Relaxed surfaces of La3CuPt2 (Cmcm)

Miller indices refer to the conventional cell with roughly a = 4.0 Å, b = 11.1 Å, c = 13.6 Å. A slab's termination, or an adsorbate's site, needn't be the most stable one. Unless it was free, the lattice is the bulk crystal's, which may come from another functional.

A (010) slab with Cu3La3 beyond the crystal's formula (6 Cu, 12 La and 6 Pt atoms), relaxed in r2SCAN+rVV10:
24
Lattice="4.0012 0 0 0 13.6443 0 0 0 24.2395" pbc="T T F"
La 0 3.29 7.807
La 0 12.609 7.903
La 0 7.923 7.977
Pt 2.001 1.219 8.572
Cu 2.001 10.237 8.606
Cu 2.001 5.591 8.678
Cu 2.001 3.447 10.096
Pt 2.001 7.934 10.207
Pt 2.001 12.425 10.278
La 0 1.082 10.857
La 0 5.704 10.912
La 0 10.258 10.883
La 2.001 7.941 13.327
La 2.001 3.386 13.357
La 2.001 12.562 13.382
Pt 0 1.219 13.961
Pt 0 5.71 14.032
Cu 0 10.197 14.144
Cu 0 3.407 15.634
Cu 0 8.053 15.561
Pt 0 12.425 15.668
La 2.001 1.035 16.336
La 2.001 5.721 16.263
La 2.001 10.354 16.433

A (010) slab (4 Cu, 12 La and 8 Pt atoms), relaxed in r2SCAN+rVV10:
24
Lattice="4.0012 0 0 0 13.6443 0 0 0 24.2395" pbc="T T F"
La 0 3.411 7.774
La 0 7.802 7.927
La 0 12.664 7.927
Pt 2.001 1.247 8.583
Pt 2.001 5.575 8.583
Cu 2.001 10.233 8.583
Cu 2.001 3.411 10.153
Pt 2.001 8.026 10.264
Pt 2.001 12.441 10.264
La 0 1.112 10.873
La 0 5.71 10.873
La 0 10.233 10.852
La 2.001 3.411 13.387
La 2.001 7.934 13.367
La 2.001 12.532 13.367
Pt 0 1.204 13.975
Pt 0 5.619 13.975
Cu 0 10.233 14.086
Cu 0 3.411 15.657
Pt 0 8.069 15.657
Pt 0 12.397 15.657
La 2.001 0.98 16.313
La 2.001 5.842 16.313
La 2.001 10.233 16.465

A (010) slab with Cu3La3 beyond the crystal's formula (10 Cu, 24 La and 14 Pt atoms), relaxed in r2SCAN+rVV10:
48
Lattice="8.0024 0 0 0 13.6443 0 0 0 24.2395" pbc="T T F"
La 4.032 3.366 7.801
La 7.966 3.363 7.798
La 3.998 12.637 7.919
La 8 12.641 7.915
La 4.046 7.862 7.958
La 7.953 7.864 7.952
Pt 5.997 1.229 8.576
Pt 2 1.251 8.585
Pt 5.991 5.582 8.587
Cu 2.005 10.226 8.598
Cu 5.993 10.251 8.592
Cu 2.013 5.594 8.686
Cu 2.013 3.474 10.081
Cu 5.986 3.391 10.175
Pt 2 7.919 10.157
Pt 6.003 8.042 10.304
Pt 2.007 12.435 10.257
Pt 5.99 12.439 10.284
La 3.998 1.103 10.868
La 8.001 1.097 10.857
La 4.039 5.716 10.917
La 7.971 5.695 10.871
La 4.002 10.239 10.872
La 7.996 10.261 10.852
La 1.963 7.928 13.322
La 2 3.405 13.368
La 6.008 3.383 13.388
La 6.034 7.949 13.369
La 2.003 12.541 13.371
La 6.004 12.548 13.383
Pt 8.001 5.602 13.936
Pt 0.012 1.206 13.956
Pt 3.995 1.209 13.982
Pt 4.001 5.725 14.083
Cu 0.016 10.253 14.064
Cu 3.988 10.17 14.158
Cu 0.009 3.394 15.648
Cu 3.997 3.418 15.641
Cu 3.988 8.05 15.554
Pt 0.011 8.063 15.652
Pt 0.005 12.416 15.663
Pt 4.002 12.394 15.655
La 2.004 1.007 16.32
La 6.004 1.003 16.325
La 1.956 5.783 16.282
La 6.052 5.781 16.287
La 1.97 10.278 16.439
La 6.038 10.282 16.441

A (010) slab with La6Pt4 beyond the crystal's formula (4 Cu, 18 La and 12 Pt atoms), relaxed in r2SCAN+rVV10:
34
Lattice="4.0012 0 0 0 13.6443 0 0 0 29.7242" pbc="T T F"
La 0 3.411 7.725
La 0 7.598 7.962
La 0 12.868 7.962
Pt 2.001 1.285 8.546
Pt 2.001 5.537 8.546
Cu 2.001 3.411 10.175
Pt 2.001 7.968 10.305
Pt 2.001 12.499 10.305
La 0 10.233 10.763
La 0 1.133 10.911
La 0 5.689 10.911
La 2.001 3.411 13.375
La 2.001 7.934 13.363
La 2.001 12.532 13.363
Pt 0 1.206 13.946
Pt 0 5.617 13.946
Cu 0 10.233 14.011
Cu 0 3.411 15.713
Pt 0 8.028 15.778
Pt 0 12.439 15.778
La 2.001 10.233 16.35
La 2.001 1.112 16.361
La 2.001 5.71 16.361
La 0 7.955 18.813
La 0 12.511 18.813
La 0 3.411 18.961
Pt 2.001 1.146 19.419
Pt 2.001 5.677 19.419
Cu 2.001 10.233 19.549
Pt 2.001 8.107 21.178
Pt 2.001 12.359 21.178
La 0 0.776 21.763
La 0 6.046 21.763
La 0 10.233 21.999

A (010) slab with La6Pt4 beyond the crystal's formula (6 Cu, 24 La and 16 Pt atoms), relaxed in r2SCAN+rVV10:
46
Lattice="8.0024 0 0 0 13.6443 0 0 0 24.2395" pbc="T T F"
La 0.004 3.411 7.765
La 4.005 3.411 7.768
La 4.053 7.69 7.957
La 7.962 7.683 7.961
La 4.053 12.777 7.957
La 7.962 12.784 7.961
Cu 6.006 10.233 8.539
Pt 2.004 1.281 8.576
Pt 6.005 1.273 8.594
Pt 2.004 5.541 8.576
Pt 6.005 5.549 8.594
Cu 2.018 3.411 10.203
Cu 5.987 3.411 10.213
Pt 2 7.954 10.281
Pt 6.009 8.026 10.259
Pt 6.009 12.441 10.259
Pt 2 12.512 10.281
La 0.05 10.233 10.768
La 3.959 10.233 10.759
La 4.008 1.147 10.912
La 7.998 1.165 10.923
La 4.008 5.675 10.912
La 7.998 5.657 10.923
La 1.993 7.97 13.328
La 6.006 7.987 13.316
La 1.993 12.497 13.328
La 6.006 12.479 13.316
La 2.042 3.411 13.481
La 5.952 3.411 13.472
Pt 4.002 1.132 13.959
Pt 7.995 1.204 13.981
Pt 7.995 5.618 13.981
Pt 4.002 5.69 13.959
Cu 0.015 10.233 14.027
Cu 3.984 10.233 14.037
Pt 7.999 8.095 15.645
Pt 7.999 12.372 15.645
Cu 7.998 3.411 15.701
Pt 3.998 8.103 15.663
Pt 3.998 12.363 15.663
La 1.949 0.868 16.283
La 6.042 0.861 16.278
La 1.949 5.955 16.283
La 6.042 5.962 16.278
La 1.997 10.233 16.472
La 5.997 10.233 16.474

A (010) slab with CuLa3 beyond the crystal's formula (8 Cu, 24 La and 14 Pt atoms), relaxed in r2SCAN+rVV10:
46
Lattice="8.0024 0 0 0 13.6443 0 0 0 24.2395" pbc="T T F"
La 4.069 3.304 7.838
La 7.905 3.286 7.831
La 3.985 12.634 7.897
La 7.996 12.629 7.905
La 4.075 7.935 8.015
La 7.9 7.947 8.008
Pt 1.995 1.255 8.544
Pt 5.983 1.212 8.556
Pt 5.981 5.598 8.573
Cu 1.996 10.23 8.589
Cu 5.986 10.256 8.607
Cu 2.01 3.377 10.152
Cu 5.978 3.398 10.189
Pt 2.005 7.95 10.201
Pt 1.998 12.436 10.245
Pt 5.988 12.443 10.283
Pt 5.989 8.035 10.358
La 0.009 5.717 10.845
La 4 1.094 10.869
La 7.991 1.093 10.856
La 3.999 5.727 10.907
La 4.007 10.26 10.888
La 7.984 10.256 10.874
La 2.002 7.917 13.332
La 1.995 3.385 13.352
La 6.02 3.388 13.366
La 5.992 7.927 13.394
La 2.001 12.55 13.371
La 6.013 12.551 13.384
Pt 0.013 5.609 13.881
Pt 0.013 1.201 13.957
Pt 4.004 1.208 13.994
Pt 3.997 5.694 14.039
Cu 0.024 10.247 14.05
Cu 3.991 10.268 14.087
Cu 0.016 3.388 15.632
Cu 4.006 3.414 15.651
Pt 0.02 8.046 15.666
Pt 0.019 12.432 15.683
Pt 4.007 12.389 15.695
La 1.927 5.709 16.225
La 6.104 5.698 16.231
La 2.017 1.01 16.343
La 6.008 1.016 16.335
La 1.932 10.34 16.401
La 6.1 10.359 16.409

A (010) slab with La6Pt6 beyond the crystal's formula (6 Cu, 24 La and 18 Pt atoms), relaxed in r2SCAN+rVV10:
48
Lattice="4.0012 0 0 0 27.2886 0 0 0 24.2395" pbc="T T F"
La 0 16.955 7.705
La 0 3.507 7.864
La 0 8 7.943
La 0 12.451 7.867
La 0 21.412 7.87
La 0 26.355 7.965
Pt 2.001 10.229 8.461
Pt 2.001 14.801 8.485
Pt 2.001 19.162 8.472
Pt 2.001 1.304 8.643
Pt 2.001 5.659 8.642
Cu 2.001 23.876 8.56
Cu 2.001 16.987 10.054
Cu 2.001 3.481 10.214
Pt 2.001 21.627 10.179
Pt 2.001 26.087 10.257
Pt 2.001 8.02 10.437
Pt 2.001 12.482 10.363
La 0 14.694 10.806
La 0 19.293 10.769
La 0 23.836 10.815
La 0 1.148 10.909
La 0 5.805 10.935
La 0 10.268 10.883
La 2.001 21.483 13.305
La 2.001 26.141 13.33
La 2.001 3.452 13.425
La 2.001 12.595 13.434
La 2.001 17.02 13.357
La 2.001 7.996 13.471
Pt 0 19.269 13.803
Pt 0 14.806 13.877
Pt 0 1.202 13.982
Cu 0 23.807 14.025
Pt 0 5.662 14.06
Cu 0 10.302 14.186
Pt 0 21.629 15.598
Pt 0 25.984 15.596
Cu 0 3.413 15.68
Pt 0 8.127 15.767
Pt 0 12.488 15.754
Pt 0 17.059 15.779
La 2.001 0.934 16.275
La 2.001 19.289 16.297
La 2.001 5.877 16.37
La 2.001 14.838 16.373
La 2.001 23.782 16.375
La 2.001 10.333 16.535

A (010) slab with La4Pt2 beyond the crystal's formula (8 Cu, 28 La and 18 Pt atoms), relaxed in r2SCAN+rVV10:
54
Lattice="4.0012 0 0 0 27.2886 0 0 0 30.1472" pbc="T T F"
Pt 0 21.712 8.04
La 2.001 19.677 8.204
La 2.001 23.705 8.298
La 0 16.924 10.648
La 0 3.478 10.749
La 0 26.446 10.765
La 0 7.815 10.933
La 0 12.545 10.917
La 0 21.501 10.913
Pt 2.001 19.164 11.156
Cu 2.001 24.017 11.371
Pt 2.001 14.786 11.544
Pt 2.001 1.339 11.555
Pt 2.001 5.608 11.592
Cu 2.001 10.18 11.598
Cu 2.001 17.054 12.994
Cu 2.001 3.443 13.183
Pt 2.001 21.664 13.248
Pt 2.001 26.122 13.178
Pt 2.001 8.016 13.345
Pt 2.001 12.388 13.275
La 0 19.34 13.701
La 0 23.947 13.743
La 0 1.113 13.832
La 0 14.74 13.803
La 0 5.727 13.904
La 0 10.195 13.898
La 2.001 17.094 16.249
La 2.001 21.561 16.243
La 2.001 12.549 16.344
La 2.001 26.176 16.315
La 2.001 3.342 16.405
La 2.001 7.948 16.446
Pt 0 19.272 16.802
Pt 0 5.624 16.9
Pt 0 14.9 16.872
Pt 0 1.167 16.97
Cu 0 23.845 16.964
Cu 0 10.235 17.153
Cu 0 17.109 18.549
Pt 0 12.502 18.604
Pt 0 21.681 18.555
Pt 0 25.95 18.592
Cu 0 3.272 18.776
Pt 0 8.124 18.991
La 2.001 5.788 19.235
La 2.001 14.743 19.23
La 2.001 19.473 19.214
La 2.001 0.843 19.382
La 2.001 23.81 19.398
La 2.001 10.364 19.499
La 0 3.583 21.849
La 0 7.611 21.943
Pt 2.001 5.577 22.107

A (010) slab with La4 beyond the crystal's formula (4 Cu, 16 La and 8 Pt atoms), relaxed in r2SCAN+rVV10:
28
Lattice="4.0012 0 0 0 13.6443 0 0 0 29.5316" pbc="T T F"
La 0 8.215 7.98
La 0 12.251 7.98
Cu 2.001 10.233 8.687
Pt 2.001 7.852 10.171
Pt 2.001 12.615 10.171
La 0 1.129 10.727
La 0 5.693 10.727
La 0 10.233 10.96
La 2.001 3.411 13.343
La 2.001 7.806 13.251
La 2.001 12.661 13.251
Pt 0 1.197 13.715
Pt 0 5.625 13.715
Cu 0 10.233 13.97
Cu 0 3.411 15.562
Pt 0 8.02 15.817
Pt 0 12.447 15.817
La 2.001 10.233 16.189
La 2.001 0.984 16.28
La 2.001 5.839 16.28
La 0 3.411 18.572
La 0 7.951 18.805
La 0 12.515 18.805
Pt 2.001 1.03 19.361
Pt 2.001 5.793 19.361
Cu 2.001 3.411 20.845
La 0 1.393 21.552
La 0 5.429 21.552

A (010) slab with La6Pt6 beyond the crystal's formula (2 Cu, 12 La and 10 Pt atoms), relaxed in r2SCAN+rVV10:
24
Lattice="4.0012 0 0 0 13.6443 0 0 0 24.2395" pbc="T T F"
La 0 3.411 7.792
La 0 7.984 7.898
La 0 12.482 7.898
Pt 2.001 10.233 8.439
Pt 2.001 1.219 8.547
Pt 2.001 5.603 8.547
Cu 2.001 3.411 10.115
Pt 2.001 7.982 10.353
Pt 2.001 12.484 10.353
La 0 1.077 10.832
La 0 5.745 10.832
La 0 10.233 10.853
La 2.001 3.411 13.386
La 2.001 7.899 13.408
La 2.001 12.567 13.408
Pt 0 1.16 13.886
Pt 0 5.662 13.886
Cu 0 10.233 14.124
Pt 0 8.041 15.692
Pt 0 12.425 15.692
Pt 0 3.411 15.801
La 2.001 1.162 16.341
La 2.001 5.66 16.341
La 2.001 10.233 16.448

A (010) slab with La10Pt4 beyond the crystal's formula (2 Cu, 16 La and 8 Pt atoms), relaxed in r2SCAN+rVV10:
26
Lattice="4.0012 0 0 0 13.6443 0 0 0 29.5316" pbc="T T F"
La 2.154 11.358 7.937
La 0.154 8.284 7.986
Pt 2.154 8.054 10.147
Pt 2.154 12.592 10.497
La 0.154 0.992 10.65
La 0.154 5.845 10.725
La 0.154 10.399 10.847
La 2.154 3.403 13.196
La 2.154 7.997 13.192
La 2.154 12.709 13.476
Pt 0.154 5.711 13.622
Pt 0.154 1.273 13.726
Cu 0.154 10.303 14.059
Cu 0.154 3.481 15.472
Pt 0.154 8.095 15.806
Pt 0.154 12.534 15.91
La 2.154 5.887 16.056
La 2.154 1.175 16.339
La 2.154 10.226 16.335
La 0.154 3.576 18.685
La 0.154 12.667 18.806
La 0.154 7.815 18.882
Pt 2.154 5.77 19.035
Pt 2.154 1.232 19.385
La 0.154 1.462 21.546
La 2.154 4.536 21.595
